Relaxed structures from a DFT study of Y on Al's site at the inversion domain boundary of the type IDB* on (10-10) in AlN (P63mc)

They can include metastable forms and reference structures, such as a clean host or a free molecule. Learned potentials proposed many of the starting structures, and made any amorphous part.

A guest at one site (Al167N168Y), relaxed in r2SCAN:
336
Lattice="9.3213 0 0 0 9.9579 0 0 0 37.7299" pbc="T T T"
N 0.001 3.055 0.836
N 3.105 3.055 0.836
N 6.214 3.055 0.81
Al 3.108 4.955 0.84
Al 6.214 4.955 0.83
Al 9.32 4.955 0.84
N 0.001 8.034 0.846
N 3.106 8.034 0.846
N 6.214 8.034 0.84
Al 0.001 9.933 0.847
Al 3.106 9.933 0.847
Al 6.214 9.93 0.842
N 1.553 0.569 1.747
N 4.661 0.562 1.74
N 7.767 0.562 1.74
Al 1.553 2.468 1.736
Al 4.671 2.461 1.707
Al 7.757 2.461 1.707
N 1.553 5.544 1.734
N 4.665 5.549 1.728
N 7.763 5.549 1.728
Al 1.553 7.445 1.741
Al 4.663 7.447 1.738
Al 7.765 7.447 1.738
N 1.553 3.052 3.541
N 4.687 3.056 3.476
N 7.741 3.056 3.476
Al 1.553 4.96 3.528
Al 4.668 4.953 3.516
Al 7.76 4.953 3.516
N 1.553 8.048 3.534
N 4.668 8.04 3.535
N 7.76 8.04 3.535
Al 1.553 9.945 3.545
Al 4.665 9.938 3.541
Al 7.763 9.938 3.541
N 6.214 0.572 4.443
Al 3.156 2.463 4.378
Al 6.214 2.473 4.418
Al 9.272 2.463 4.378
N 6.214 5.537 4.437
N 3.113 5.572 4.395
N 9.315 5.572 4.395
Al 6.214 7.439 4.434
Al 3.11 7.456 4.415
Al 9.318 7.456 4.415
N 3.109 0.559 4.454
N 9.319 0.559 4.454
N 3.348 3.15 6.081
N 9.08 3.15 6.081
N 6.214 3.052 6.228
Al 6.214 4.939 6.242
Al 3.187 5.004 6.18
Al 9.241 5.004 6.18
N 3.11 7.996 6.232
N 6.214 8.044 6.231
N 9.318 7.996 6.232
Al 6.214 9.926 6.24
Al 0.006 9.896 6.264
Al 3.1 9.896 6.264
N 4.659 0.533 7.123
N 7.769 0.533 7.123
Al 4.706 2.456 7.096
Al 7.722 2.456 7.096
N 1.553 5.412 7.108
N 4.685 5.556 7.122
N 7.743 5.556 7.122
Al 1.553 7.429 7.114
Al 4.674 7.457 7.12
Al 7.754 7.457 7.12
N 1.553 0.424 7.191
Y 1.553 2.705 7.164
Al 4.654 0.625 9.009
Al 7.774 0.625 9.009
N 4.647 2.55 8.998
N 7.781 2.55 8.998
Al 1.553 5.595 9.023
Al 4.665 5.614 9.002
Al 7.763 5.614 9.002
N 1.553 7.499 8.996
N 4.664 7.535 9.005
N 7.764 7.535 9.005
Al 1.553 0.585 9.074
N 1.553 2.469 9.31
N 3.126 0.017 9.908
N 9.302 0.017 9.908
N 6.214 0.052 9.88
Al 6.214 3.129 9.87
N 3.115 5.015 9.887
N 6.214 5.02 9.877
N 9.313 5.015 9.887
Al 3.112 8.094 9.877
Al 6.214 8.119 9.875
Al 9.316 8.094 9.877
Al 3.135 3.119 9.971
Al 9.293 3.119 9.971
Al 3.115 0.635 11.7
Al 6.214 0.64 11.684
Al 9.313 0.635 11.7
N 6.214 2.54 11.678
Al 3.109 5.616 11.689
Al 6.214 5.62 11.677
Al 9.319 5.616 11.689
N 0 7.509 11.679
N 3.106 7.509 11.679
N 6.214 7.517 11.671
N 3.138 2.531 11.75
N 9.29 2.531 11.75
N 1.553 0.045 12.58
N 4.668 0.042 12.584
N 7.76 0.042 12.584
Al 1.553 3.116 12.595
Al 4.68 3.129 12.607
Al 7.748 3.129 12.607
N 1.553 5.02 12.575
N 4.667 5.029 12.579
N 7.761 5.029 12.579
Al 1.553 8.102 12.574
Al 4.663 8.102 12.574
Al 7.765 8.102 12.574
Al 1.553 0.637 14.375
Al 4.664 0.637 14.377
Al 7.764 0.637 14.377
N 1.553 2.536 14.388
N 4.67 2.537 14.392
N 7.758 2.537 14.392
Al 1.553 5.615 14.37
Al 4.662 5.62 14.373
Al 7.766 5.62 14.373
N 1.553 7.515 14.368
N 4.661 7.517 14.369
N 7.767 7.517 14.369
N 3.108 0.048 15.267
N 6.214 0.046 15.273
N 9.32 0.048 15.267
Al 3.109 3.127 15.273
Al 6.214 3.13 15.287
Al 9.319 3.127 15.273
N 3.108 5.027 15.265
N 6.214 5.03 15.27
N 9.32 5.027 15.265
Al 0 8.107 15.264
Al 3.107 8.107 15.264
Al 6.214 8.107 15.266
Al -0.001 0.64 17.059
Al 3.107 0.64 17.059
Al 6.214 0.64 17.063
N 3.107 2.54 17.065
N 6.214 2.539 17.073
N 9.32 2.54 17.065
Al 0 5.62 17.057
Al 3.107 5.62 17.057
Al 6.214 5.621 17.061
N 0 7.519 17.057
N 3.107 7.519 17.057
N 6.214 7.519 17.059
N 1.553 0.051 17.953
N 4.659 0.051 17.955
N 7.768 0.051 17.955
Al 1.553 3.131 17.955
Al 4.659 3.131 17.959
Al 7.769 3.131 17.959
N 1.553 5.031 17.952
N 4.66 5.031 17.953
N 7.768 5.031 17.953
Al 1.553 8.11 17.951
Al 4.66 8.11 17.952
Al 7.768 8.11 17.952
Al 1.553 0.643 19.745
Al 4.66 0.643 19.746
Al 7.768 0.643 19.746
N 1.553 2.543 19.747
N 4.66 2.543 19.75
N 7.768 2.543 19.75
Al 1.553 5.623 19.744
Al 4.66 5.623 19.745
Al 7.768 5.623 19.745
N 1.553 7.522 19.744
N 4.66 7.522 19.745
N 7.768 7.522 19.745
N 0 0.054 20.639
N 3.106 0.054 20.639
N 6.214 0.054 20.639
Al 0 3.135 20.64
Al 3.106 3.135 20.64
Al 6.214 3.135 20.64
N 0 5.034 20.638
N 3.106 5.034 20.638
N 6.214 5.034 20.638
Al 0 8.113 20.637
Al 3.106 8.113 20.637
Al 6.214 8.114 20.637
Al 0 0.645 22.431
Al 3.107 0.645 22.431
Al 6.214 0.645 22.431
N 0 2.546 22.432
N 3.106 2.546 22.432
N 6.214 2.546 22.432
Al 0 5.625 22.431
Al 3.107 5.625 22.431
Al 6.214 5.625 22.431
N 0 7.525 22.43
N 3.107 7.525 22.43
N 6.214 7.525 22.43
N 1.553 0.058 23.324
N 4.66 0.058 23.323
N 7.767 0.058 23.323
Al 1.553 3.14 23.319
Al 4.66 3.14 23.319
Al 7.768 3.14 23.319
N 1.553 5.037 23.323
N 4.66 5.037 23.323
N 7.767 5.037 23.323
Al 1.553 8.119 23.318
Al 4.66 8.119 23.318
Al 7.767 8.119 23.318
Al 1.553 0.653 25.121
Al 4.66 0.653 25.121
Al 7.767 0.653 25.121
N 1.553 2.542 25.113
N 4.66 2.542 25.113
N 7.767 2.542 25.113
Al 1.553 5.632 25.121
Al 4.66 5.632 25.121
Al 7.767 5.632 25.121
N 1.553 7.521 25.113
N 4.66 7.521 25.112
N 7.767 7.521 25.112
N 0 0.07 25.982
N 3.107 0.07 25.982
N 6.214 0.07 25.982
Al 0 3.129 25.977
Al 3.107 3.129 25.977
Al 6.214 3.129 25.977
N 0 5.049 25.981
N 3.107 5.049 25.981
N 6.214 5.049 25.981
Al 0 8.108 25.978
Al 3.107 8.108 25.978
Al 6.214 8.108 25.977
N 0 3.033 27.855
N 3.107 3.033 27.855
N 6.214 3.033 27.855
Al 0 4.953 27.86
Al 3.107 4.953 27.86
Al 6.214 4.953 27.86
N 0 8.012 27.856
N 3.107 8.012 27.856
N 6.214 8.012 27.856
Al 0 9.931 27.86
Al 3.107 9.931 27.86
Al 6.214 9.932 27.86
N 1.553 0.561 28.725
N 4.66 0.561 28.725
N 7.767 0.561 28.725
Al 1.553 2.45 28.715
Al 4.66 2.45 28.716
Al 7.767 2.45 28.716
N 1.553 5.54 28.724
N 4.66 5.54 28.725
N 7.767 5.54 28.725
Al 1.553 7.429 28.716
Al 4.66 7.429 28.717
Al 7.767 7.429 28.717
N 1.553 3.045 30.513
N 4.66 3.045 30.513
N 7.768 3.045 30.513
Al 1.553 4.942 30.518
Al 4.66 4.942 30.519
Al 7.768 4.942 30.519
N 1.553 8.024 30.514
N 4.66 8.024 30.515
N 7.767 8.024 30.515
Al 1.553 9.92 30.519
Al 4.66 9.92 30.52
Al 7.767 9.92 30.52
N 0 0.557 31.407
N 3.107 0.557 31.407
N 6.214 0.557 31.408
Al 0 2.457 31.405
Al 3.106 2.457 31.405
Al 6.214 2.457 31.405
N 0 5.536 31.406
N 3.107 5.536 31.406
N 6.214 5.536 31.406
Al 0 7.436 31.407
Al 3.107 7.436 31.407
Al 6.214 7.436 31.407
N 0.001 3.048 33.196
N 3.106 3.048 33.196
N 6.214 3.048 33.197
Al 0 4.947 33.198
Al 3.106 4.947 33.198
Al 6.214 4.947 33.199
N 0 8.027 33.2
N 3.106 8.027 33.2
N 6.214 8.027 33.2
Al 0 9.926 33.2
Al 3.106 9.926 33.2
Al 6.214 9.926 33.201
N 1.553 0.56 34.094
N 4.66 0.559 34.093
N 7.768 0.559 34.093
Al 1.553 2.459 34.091
Al 4.659 2.459 34.088
Al 7.769 2.459 34.088
N 1.553 5.539 34.092
N 4.66 5.539 34.09
N 7.768 5.539 34.09
Al 1.553 7.438 34.095
Al 4.66 7.438 34.094
Al 7.768 7.438 34.094
N 1.553 3.052 35.881
N 4.657 3.051 35.877
N 7.771 3.051 35.877
Al 1.553 4.951 35.884
Al 4.659 4.951 35.881
Al 7.769 4.951 35.881
N 1.553 8.03 35.887
N 4.659 8.03 35.886
N 7.769 8.031 35.886
Al 1.553 9.929 35.887
Al 4.659 9.929 35.886
Al 7.769 9.929 35.886
N 0 0.563 36.783
N 3.106 0.563 36.783
N 6.214 0.561 36.778
Al 0.002 2.462 36.775
Al 3.105 2.462 36.775
Al 6.214 2.46 36.761
N 0 5.542 36.777
N 3.107 5.542 36.777
N 6.214 5.544 36.77
Al 0 7.442 36.782
Al 3.107 7.442 36.782
Al 6.214 7.442 36.778

A guest at one site (Al167N168Y), relaxed in r2SCAN:
336
Lattice="9.3213 0 0 0 9.9579 0 0 0 37.7299" pbc="T T T"
N 0 3.032 0.846
N 3.113 3.037 0.837
N 6.208 3.037 0.837
Al 0 4.932 0.847
Al 3.11 4.934 0.843
Al 6.211 4.934 0.843
N 0 8.015 0.843
N 3.112 8.009 0.841
N 6.209 8.009 0.841
Al 0 9.917 0.826
Al 3.122 9.909 0.818
Al 6.198 9.909 0.818
N 1.578 0.543 1.683
N 4.66 0.543 1.74
N 7.742 0.543 1.683
Al 1.562 2.44 1.728
Al 4.66 2.445 1.74
Al 7.758 2.44 1.728
N 1.556 5.526 1.739
N 4.66 5.521 1.75
N 7.765 5.526 1.739
Al 1.555 7.422 1.734
Al 4.66 7.42 1.745
Al 7.766 7.422 1.734
N 1.581 3.045 3.519
N 4.66 3.026 3.539
N 7.739 3.045 3.519
Al 1.571 4.928 3.53
Al 4.66 4.931 3.546
Al 7.749 4.928 3.53
N 1.548 8.005 3.536
N 4.66 8.015 3.541
N 7.773 8.005 3.536
Al 1.57 9.916 3.464
Al 4.66 9.914 3.539
Al 7.751 9.916 3.464
N 0 0.632 4.167
N 3.096 0.531 4.445
N 6.224 0.531 4.445
Al 3.109 2.437 4.438
Al 6.212 2.437 4.438
Al 0 2.486 4.367
N 0 5.455 4.426
N 3.109 5.528 4.446
N 6.211 5.528 4.446
Al 0 7.347 4.411
Al 3.105 7.424 4.434
Al 6.215 7.424 4.434
Y 0 0.013 6.25
N 0 2.958 6.239
N 3.133 3.053 6.226
N 6.188 3.053 6.226
Al 3.128 4.925 6.246
Al 6.192 4.925 6.246
N 0 7.772 6.234
N 3.096 8.007 6.239
N 6.224 8.007 6.239
Al 0 4.899 6.251
Al 3.148 9.905 6.266
Al 6.173 9.905 6.266
N 4.66 0.524 7.133
Al 4.66 2.441 7.117
N 1.568 5.426 7.149
N 7.752 5.426 7.149
N 4.66 5.529 7.13
Al 1.571 7.338 7.116
Al 7.749 7.338 7.116
Al 4.66 7.441 7.118
Al 1.608 2.518 7.165
Al 7.712 2.518 7.165
N 1.773 0.637 7.256
N 7.547 0.637 7.256
Al 4.66 0.633 9.018
N 4.66 2.557 9.004
Al 1.559 5.589 9.032
Al 4.66 5.634 9.015
Al 7.762 5.589 9.032
N 1.558 7.517 8.992
N 7.763 7.517 8.992
N 4.66 7.555 8.999
Al 1.596 0.7 9.079
Al 7.724 0.7 9.079
N 1.553 2.621 9.052
N 7.768 2.621 9.052
N 0 0.071 9.871
N 3.123 0.058 9.928
N 6.198 0.058 9.928
Al 0 3.173 9.912
Al 3.124 3.16 9.896
Al 6.196 3.16 9.896
N 3.122 5.045 9.9
N 6.198 5.045 9.9
N 0 5.052 9.908
Al 0 8.123 9.851
Al 3.103 8.127 9.872
Al 6.218 8.127 9.872
Al 0 0.657 11.687
Al 3.117 0.661 11.708
Al 6.204 0.661 11.708
N 0 2.555 11.696
N 3.113 2.56 11.693
N 6.208 2.56 11.693
Al 3.11 5.644 11.692
Al 6.21 5.644 11.692
Al 0 5.653 11.693
N 0 7.55 11.667
N 3.107 7.538 11.677
N 6.214 7.538 11.677
N 1.553 0.071 12.58
N 4.66 0.066 12.601
N 7.768 0.071 12.58
Al 1.555 3.149 12.581
Al 7.766 3.149 12.581
Al 4.66 3.151 12.59
N 1.553 5.051 12.578
N 4.66 5.05 12.585
N 7.767 5.051 12.578
Al 1.554 8.129 12.57
Al 4.66 8.126 12.575
Al 7.767 8.129 12.57
Al 1.552 0.66 14.374
Al 4.66 0.66 14.385
Al 7.768 0.66 14.374
N 1.554 2.559 14.374
N 4.66 2.559 14.38
N 7.766 2.559 14.374
Al 1.554 5.639 14.371
Al 4.66 5.64 14.376
Al 7.767 5.639 14.371
N 1.553 7.539 14.365
N 4.66 7.537 14.37
N 7.768 7.539 14.365
N 0 0.069 15.266
N 3.104 0.068 15.27
N 6.217 0.068 15.27
Al 0 3.149 15.266
Al 3.106 3.149 15.27
Al 6.215 3.149 15.27
N 0 5.048 15.264
N 3.106 5.048 15.267
N 6.215 5.048 15.267
Al 0 8.127 15.262
Al 3.106 8.127 15.263
Al 6.215 8.127 15.263
Al 0 0.658 17.058
Al 3.105 0.658 17.06
Al 6.215 0.658 17.06
N 0 2.558 17.058
N 3.106 2.557 17.061
N 6.214 2.557 17.061
Al 0 5.637 17.056
Al 3.106 5.638 17.058
Al 6.214 5.638 17.058
N 0 7.537 17.055
N 3.106 7.536 17.056
N 6.214 7.536 17.056
Al 4.66 8.126 17.95
N 1.552 0.067 17.952
N 4.66 0.067 17.952
N 7.768 0.067 17.952
Al 1.553 3.147 17.953
Al 4.66 3.147 17.953
Al 7.768 3.147 17.953
N 1.553 5.047 17.951
N 4.66 5.047 17.951
N 7.768 5.047 17.951
Al 1.553 8.126 17.95
Al 7.768 8.126 17.95
Al 1.553 0.656 19.744
Al 4.66 0.656 19.743
Al 7.768 0.656 19.744
N 1.553 2.556 19.744
N 4.66 2.556 19.744
N 7.768 2.556 19.744
Al 1.553 5.635 19.743
Al 4.66 5.635 19.743
Al 7.768 5.635 19.743
N 1.553 7.535 19.742
N 4.66 7.535 19.742
N 7.768 7.535 19.742
N 0 0.066 20.637
N 3.107 0.066 20.636
N 6.214 0.066 20.636
Al 0 3.146 20.637
Al 3.107 3.146 20.636
Al 6.214 3.146 20.636
N 0 5.045 20.636
N 3.107 5.045 20.636
N 6.214 5.045 20.636
Al 0 8.125 20.636
Al 3.107 8.125 20.635
Al 6.214 8.125 20.635
Al 0 0.654 22.43
Al 3.107 0.653 22.429
Al 6.214 0.653 22.429
N 0 2.554 22.429
N 3.107 2.554 22.428
N 6.214 2.554 22.428
Al 0 5.633 22.429
Al 3.107 5.633 22.429
Al 6.214 5.633 22.429
N 0 7.533 22.428
N 3.107 7.533 22.427
N 6.214 7.533 22.427
N 1.553 0.064 23.321
N 4.66 0.064 23.321
N 7.767 0.064 23.321
Al 1.553 3.147 23.317
Al 4.66 3.147 23.316
Al 7.767 3.147 23.317
N 1.553 5.043 23.321
N 4.66 5.043 23.321
N 7.767 5.043 23.321
Al 1.553 8.126 23.316
Al 4.66 8.125 23.316
Al 7.767 8.126 23.316
Al 1.553 0.656 25.12
Al 4.66 0.656 25.12
Al 7.767 0.656 25.12
N 1.553 2.545 25.11
N 4.66 2.545 25.11
N 7.767 2.545 25.11
Al 1.553 5.635 25.12
Al 4.66 5.635 25.12
Al 7.767 5.635 25.12
N 1.553 7.524 25.109
N 4.66 7.524 25.109
N 7.767 7.524 25.109
N 0 0.071 25.98
N 3.107 0.071 25.98
N 6.214 0.071 25.98
Al 0 3.131 25.975
Al 3.107 3.131 25.975
Al 6.214 3.131 25.975
N 0 5.051 25.98
N 3.107 5.051 25.981
N 6.214 5.051 25.981
Al 0 8.109 25.975
Al 3.107 8.11 25.975
Al 6.214 8.11 25.975
N 0 3.031 27.853
N 3.107 3.031 27.853
N 6.214 3.031 27.853
Al 0 4.951 27.859
Al 3.107 4.951 27.859
Al 6.214 4.951 27.859
N 0 8.01 27.853
N 3.107 8.01 27.853
N 6.214 8.01 27.853
Al 0 9.93 27.858
Al 3.107 9.93 27.858
Al 6.214 9.93 27.858
N 1.553 0.558 28.723
N 4.66 0.558 28.723
N 7.768 0.558 28.723
Al 1.553 2.447 28.714
Al 4.66 2.447 28.714
Al 7.768 2.447 28.714
N 1.553 5.537 28.724
N 4.66 5.537 28.724
N 7.767 5.537 28.724
Al 1.553 7.426 28.714
Al 4.66 7.426 28.714
Al 7.768 7.426 28.714
N 1.553 3.039 30.512
N 4.66 3.039 30.513
N 7.768 3.039 30.512
Al 1.553 4.935 30.518
Al 4.66 4.935 30.518
Al 7.768 4.935 30.518
N 1.553 8.017 30.513
N 4.66 8.017 30.513
N 7.768 8.017 30.513
Al 1.553 9.914 30.516
Al 4.66 9.914 30.516
Al 7.768 9.914 30.516
N 0 0.549 31.405
N 3.106 0.549 31.402
N 6.214 0.549 31.402
Al 0 2.449 31.405
Al 3.106 2.449 31.404
Al 6.214 2.449 31.404
N 0 5.528 31.408
N 3.106 5.528 31.406
N 6.214 5.528 31.406
Al 0 7.428 31.405
Al 3.106 7.428 31.404
Al 6.214 7.428 31.404
N 0 3.037 33.199
N 3.106 3.037 33.197
N 6.215 3.037 33.197
Al 0 4.936 33.2
Al 3.106 4.936 33.199
Al 6.214 4.936 33.199
N 0 8.016 33.199
N 3.106 8.016 33.198
N 6.214 8.016 33.198
Al 0 9.915 33.196
Al 3.106 9.915 33.193
Al 6.215 9.915 33.193
N 1.554 0.547 34.087
N 4.66 0.548 34.08
N 7.767 0.547 34.087
Al 1.553 2.447 34.092
Al 4.66 2.447 34.088
Al 7.767 2.447 34.092
N 1.553 5.526 34.094
N 4.66 5.526 34.091
N 7.767 5.526 34.094
Al 1.553 7.425 34.093
Al 4.66 7.424 34.089
Al 7.767 7.425 34.093
N 1.553 3.036 35.885
N 4.66 3.037 35.879
N 7.767 3.036 35.885
Al 1.553 4.934 35.887
Al 4.66 4.935 35.883
Al 7.767 4.934 35.887
N 1.554 8.014 35.886
N 4.66 8.013 35.881
N 7.767 8.014 35.886
Al 1.555 9.914 35.878
Al 4.66 9.912 35.867
Al 7.766 9.914 35.878
N 0 0.547 36.766
N 3.114 0.546 36.762
N 6.206 0.546 36.762
Al 0 2.445 36.779
Al 3.11 2.445 36.775
Al 6.211 2.445 36.775
N 0 5.524 36.783
N 3.108 5.524 36.78
N 6.212 5.524 36.78
Al 0 7.424 36.78
Al 3.108 7.422 36.778
Al 6.212 7.422 36.778

A guest at one site (Al167N168Y), relaxed in r2SCAN:
336
Lattice="9.3213 0 0 0 9.9579 0 0 0 37.7299" pbc="T T T"
N -0.001 3.036 0.848
N 3.131 3.044 0.793
N 6.189 3.044 0.793
Al -0.001 4.941 0.842
Al 3.112 4.941 0.833
Al 6.207 4.941 0.833
N -0.001 8.031 0.847
N 3.112 8.027 0.844
N 6.207 8.027 0.844
Al 3.111 9.924 0.845
Al 6.208 9.924 0.845
Al -0.001 9.929 0.852
N 4.66 0.56 1.75
Al 1.598 2.458 1.695
Al 4.66 2.463 1.732
Al 7.721 2.458 1.695
N 1.556 5.547 1.716
N 4.66 5.53 1.75
N 7.764 5.547 1.716
Al 1.557 7.431 1.728
Al 4.66 7.433 1.749
Al 7.763 7.431 1.728
N 1.557 0.549 1.756
N 7.763 0.549 1.756
N 1.761 3.133 3.411
N 7.558 3.133 3.411
N 4.66 3.043 3.535
Al 4.66 4.94 3.549
Al 1.606 4.993 3.515
Al 7.713 4.993 3.515
N 1.568 7.959 3.539
N 4.66 8.033 3.545
N 7.752 7.959 3.539
Al 1.567 9.853 3.541
Al 4.66 9.928 3.546
Al 7.753 9.853 3.541
N 3.099 0.549 4.45
N 6.221 0.549 4.45
Al 3.147 2.453 4.426
Al 6.173 2.453 4.426
N -0.001 0.32 4.458
Y -0.001 2.523 4.483
N -0.001 5.451 4.461
N 3.129 5.55 4.465
N 6.191 5.55 4.465
Al -0.001 7.412 4.452
Al 3.123 7.431 4.455
Al 6.196 7.431 4.455
N 3.094 3.045 6.246
N 6.226 3.045 6.246
Al 3.109 4.944 6.257
Al 6.211 4.944 6.257
Al -0.001 4.996 6.343
N -0.001 7.97 6.274
N 3.111 8.042 6.251
N 6.209 8.042 6.251
Al -0.001 9.854 6.288
Al 3.104 9.931 6.261
Al 6.215 9.931 6.261
N -0.001 3.156 6.564
N 1.547 0.545 7.139
N 7.773 0.545 7.139
N 4.66 0.555 7.127
Al 4.66 2.472 7.125
N 1.585 5.55 7.146
N 4.66 5.518 7.131
N 7.734 5.55 7.146
Al 1.573 7.447 7.14
Al 4.66 7.443 7.125
Al 7.747 7.447 7.14
Al 1.574 2.479 7.214
Al 7.745 2.479 7.214
Al 1.557 0.621 9.033
Al 4.66 0.642 9.013
Al 7.763 0.621 9.033
N 4.66 2.564 9.01
Al 1.561 5.626 9.025
Al 4.66 5.614 9.013
Al 7.759 5.626 9.025
N 1.556 7.548 9.021
N 4.66 7.534 9.006
N 7.764 7.548 9.021
N 1.575 2.532 9.074
N 7.744 2.532 9.074
N -0.001 0.046 9.895
N 3.116 0.047 9.891
N 6.203 0.047 9.891
Al -0.001 3.136 9.884
Al 3.118 3.141 9.903
Al 6.201 3.141 9.903
N -0.001 5.03 9.879
N 3.11 5.032 9.892
N 6.209 5.032 9.892
Al -0.001 8.119 9.885
Al 3.113 8.119 9.882
Al 6.206 8.119 9.882
Al -0.001 0.654 11.687
Al 3.11 0.65 11.687
Al 6.21 0.65 11.687
N 3.114 2.547 11.695
N 6.205 2.547 11.695
N -0.001 2.55 11.688
Al -0.001 5.626 11.681
Al 3.108 5.631 11.687
Al 6.211 5.631 11.687
N -0.001 7.523 11.68
N 3.108 7.527 11.68
N 6.211 7.527 11.68
N 1.554 0.058 12.573
N 4.66 0.056 12.579
N 7.766 0.058 12.573
Al 1.554 3.136 12.577
Al 4.66 3.138 12.589
Al 7.766 3.136 12.577
N 1.553 5.037 12.573
N 4.66 5.038 12.579
N 7.766 5.037 12.573
Al 1.553 8.115 12.572
Al 4.66 8.115 12.576
Al 7.767 8.115 12.572
Al 1.553 0.649 14.367
Al 4.66 0.649 14.371
Al 7.766 0.649 14.367
N 1.553 2.548 14.37
N 4.66 2.547 14.378
N 7.767 2.548 14.37
Al 1.553 5.628 14.366
Al 4.66 5.629 14.371
Al 7.767 5.628 14.366
N 1.553 7.527 14.366
N 4.66 7.527 14.369
N 7.767 7.527 14.366
N -0.001 0.059 15.26
N 3.106 0.058 15.262
N 6.214 0.058 15.262
Al -0.001 3.138 15.262
Al 3.105 3.138 15.265
Al 6.214 3.138 15.265
N -0.001 5.038 15.26
N 3.105 5.038 15.262
N 6.214 5.038 15.262
Al -0.001 8.117 15.26
Al 3.106 8.117 15.261
Al 6.214 8.117 15.261
Al -0.001 0.649 17.052
Al 3.106 0.649 17.054
Al 6.214 0.649 17.054
N -0.001 2.549 17.054
N 3.106 2.549 17.056
N 6.214 2.549 17.056
Al -0.001 5.628 17.052
Al 3.106 5.629 17.053
Al 6.214 5.629 17.053
N -0.001 7.528 17.052
N 3.106 7.528 17.053
N 6.214 7.528 17.053
N 1.552 0.059 17.947
N 4.66 0.059 17.947
N 7.767 0.059 17.947
Al 1.552 3.139 17.948
Al 4.66 3.139 17.948
Al 7.767 3.139 17.948
N 1.552 5.038 17.947
N 4.66 5.038 17.946
N 7.767 5.038 17.947
Al 1.552 8.118 17.947
Al 4.66 8.118 17.947
Al 7.767 8.118 17.947
Al 1.552 0.65 19.739
Al 4.66 0.65 19.739
Al 7.767 0.65 19.739
N 1.552 2.549 19.74
N 4.66 2.549 19.74
N 7.767 2.549 19.74
Al 1.552 5.629 19.738
Al 4.66 5.629 19.738
Al 7.767 5.629 19.738
N 1.553 7.528 19.739
N 4.66 7.528 19.739
N 7.767 7.528 19.739
N -0.001 0.06 20.632
N 3.106 0.06 20.632
N 6.213 0.06 20.632
Al -0.001 3.14 20.632
Al 3.106 3.14 20.632
Al 6.213 3.14 20.632
N -0.001 5.039 20.632
N 3.106 5.039 20.632
N 6.213 5.039 20.632
Al -0.001 8.119 20.632
Al 3.106 8.119 20.632
Al 6.213 8.119 20.632
Al -0.001 0.649 22.425
Al 3.106 0.649 22.425
Al 6.213 0.649 22.425
N -0.001 2.55 22.424
N 3.106 2.55 22.424
N 6.213 2.55 22.424
Al -0.001 5.629 22.425
Al 3.106 5.629 22.425
Al 6.213 5.629 22.425
N -0.001 7.529 22.424
N 3.106 7.529 22.424
N 6.213 7.529 22.424
N 1.553 0.061 23.317
N 4.66 0.061 23.317
N 7.767 0.061 23.317
Al 1.553 3.143 23.312
Al 4.66 3.143 23.312
Al 7.767 3.143 23.312
N 1.553 5.04 23.317
N 4.66 5.04 23.317
N 7.767 5.04 23.317
Al 1.553 8.122 23.312
Al 4.66 8.122 23.312
Al 7.767 8.122 23.312
Al 1.553 0.654 25.116
Al 4.66 0.654 25.116
Al 7.767 0.654 25.116
N 1.553 2.543 25.106
N 4.66 2.543 25.106
N 7.767 2.543 25.106
Al 1.553 5.633 25.115
Al 4.66 5.633 25.115
Al 7.767 5.633 25.115
N 1.553 7.522 25.106
N 4.66 7.522 25.106
N 7.767 7.522 25.106
N -0.001 0.071 25.977
N 3.106 0.071 25.977
N 6.213 0.071 25.977
Al -0.001 3.13 25.971
Al 3.106 3.13 25.971
Al 6.213 3.13 25.971
N -0.001 5.05 25.976
N 3.106 5.05 25.976
N 6.213 5.05 25.976
Al -0.001 8.109 25.972
Al 3.106 8.109 25.972
Al 6.213 8.109 25.972
N -0.001 3.032 27.849
N 3.106 3.032 27.849
N 6.213 3.032 27.849
Al -0.001 4.952 27.854
Al 3.106 4.952 27.855
Al 6.213 4.952 27.855
N -0.001 8.011 27.85
N 3.106 8.011 27.851
N 6.213 8.011 27.851
Al -0.001 9.931 27.855
Al 3.106 9.931 27.855
Al 6.213 9.931 27.855
N 1.552 0.559 28.72
N 4.66 0.559 28.721
N 7.767 0.559 28.72
Al 1.552 2.448 28.709
Al 4.66 2.448 28.71
Al 7.767 2.448 28.709
N 1.552 5.538 28.72
N 4.66 5.538 28.72
N 7.767 5.538 28.72
Al 1.552 7.427 28.711
Al 4.66 7.427 28.712
Al 7.767 7.427 28.711
N 1.552 3.042 30.507
N 4.66 3.042 30.508
N 7.768 3.042 30.507
Al 1.552 4.939 30.514
Al 4.66 4.939 30.514
Al 7.767 4.939 30.514
N 1.552 8.021 30.51
N 4.66 8.021 30.511
N 7.767 8.021 30.51
Al 1.552 9.917 30.515
Al 4.66 9.917 30.515
Al 7.767 9.917 30.515
N 3.106 0.552 31.403
N 6.214 0.552 31.403
N 9.32 0.553 31.404
Al 3.105 2.453 31.398
Al 6.215 2.453 31.398
Al 9.32 2.453 31.4
N 3.106 5.532 31.401
N 6.214 5.532 31.401
N 9.32 5.532 31.403
Al 3.106 7.432 31.403
Al 6.214 7.432 31.403
Al 9.32 7.432 31.404
N 3.103 3.043 33.189
N 6.216 3.043 33.189
N 9.32 3.043 33.192
Al 3.105 4.942 33.194
Al 6.214 4.942 33.194
Al 9.32 4.942 33.196
N 3.105 8.022 33.196
N 6.215 8.022 33.196
N 9.32 8.021 33.198
Al 3.105 9.92 33.196
Al 6.215 9.92 33.196
Al 9.32 9.92 33.197
N 1.552 0.553 34.092
N 4.66 0.552 34.087
N 7.767 0.553 34.092
Al 1.551 2.453 34.086
Al 4.66 2.452 34.073
Al 7.768 2.453 34.086
N 1.553 5.533 34.09
N 4.66 5.534 34.083
N 7.767 5.533 34.09
Al 1.552 7.432 34.093
Al 4.66 7.432 34.088
Al 7.767 7.432 34.093
N 1.551 3.043 35.877
N 4.66 3.045 35.854
N 7.768 3.043 35.877
Al 1.554 4.944 35.882
Al 4.66 4.944 35.874
Al 7.766 4.944 35.882
N 1.552 8.022 35.886
N 4.66 8.023 35.881
N 7.768 8.022 35.886
Al 1.552 9.921 35.886
Al 4.66 9.919 35.88
Al 7.768 9.921 35.886
N -0.001 0.556 36.785
N 3.108 0.551 36.777
N 6.212 0.551 36.777
Al -0.001 2.455 36.776
Al 3.116 2.451 36.751
Al 6.204 2.451 36.751
N -0.001 5.532 36.778
N 3.11 5.537 36.773
N 6.21 5.537 36.773
Al -0.001 7.433 36.783
Al 3.109 7.435 36.779
Al 6.211 7.435 36.779
